Relaxed point defects in Ta2Ge (Pnma)

Each is one defect in a periodic cell, named by the atoms that it adds and removes. Nearby atoms may have rearranged, and its site needn't be the most stable one. Unless it was free, the lattice is the bulk crystal's, which may come from another functional.

One interstitial Co atom (CoGe24Ta48, net moment 0.4 μB), relaxed in r2SCAN with the lattice free:
73
Lattice="6.7762 0 8.5057 -6.7977 10.5947 0.0174 -13.6382 21.1894 17.0811" pbc="T T T"
Ge -1.7 2.674 1.223
Ta 0.29 0.915 1.371
Ta -3.087 7.864 2.603
Ge -5.227 9.709 2.88
Ta -7.731 13.232 3.74
Co -3.327 9.709 4.138
Ta 0.937 4.403 4.786
Ta -5.799 11.413 4.832
Ge -1.778 8.013 5.424
Ge -8.533 15.021 5.443
Ta -10.519 16.788 5.785
Ta -3.821 9.709 6.286
Ta -0.338 6.176 7.037
Ta -7.155 13.277 7.043
Ge 1.66 4.416 7.298
Ge -5.228 11.554 7.448
Ta -2.464 7.905 8.019
Ta -2.464 11.513 8.019
Ta -9.272 15.028 7.97
Ta 2.426 6.156 9.025
Ta -4.369 9.709 9.134
Ta -4.365 13.292 9.105
Ge -1.715 9.709 9.745
Ge -8.464 13.286 9.685
Ge -8.519 16.745 9.763
Ta 0.268 7.909 9.894
Ta -6.506 11.486 10.012
Ta -6.491 15.022 9.996
Ta 3.673 4.422 11.323
Ta -3.094 11.495 11.356
Ta -9.892 18.518 11.373
Ge 1.682 6.201 11.577
Ge -5.114 13.244 11.608
Ge -11.863 20.304 11.637
Ta -0.973 9.709 12.257
Ta -7.753 16.781 12.263
Ta -14.589 23.821 12.257
Ta 0.978 8.005 13.338
Ta -5.883 15.016 13.327
Ta -12.699 22.07 13.342
Ge -1.726 11.478 13.979
Ge -8.524 18.535 13.996
Ge -15.352 25.586 13.983
Ta -3.738 13.249 14.222
Ta -10.544 20.304 14.251
Ta -17.334 27.358 14.257
Ta -7.176 16.736 15.566
Ta -7.163 20.304 15.607
Ta -13.954 23.837 15.595
Ge -5.159 15.003 15.838
Ge -11.951 22.089 15.837
Ge -5.249 18.459 15.971
Ta -9.295 18.507 16.487
Ta -9.295 22.1 16.487
Ta -16.091 25.58 16.511
Ta -11.189 20.304 17.523
Ta -4.386 16.721 17.628
Ta -11.191 23.857 17.583
Ge -8.508 20.304 18.173
Ge -15.283 27.321 18.225
Ta -6.527 18.527 18.535
Ta -13.31 25.585 18.536
Ta -9.928 22.149 19.666
Ta -3.146 14.996 19.864
Ge -5.136 16.769 20.131
Ge -11.935 23.812 20.135
Ta -7.712 20.304 20.67
Ta -14.61 27.381 20.781
Ta -5.923 18.538 21.847
Ge -8.618 22 22.487
Ta -10.561 23.819 22.831
Ta -13.968 30.899 24.175
Ge -11.972 29.113 24.36
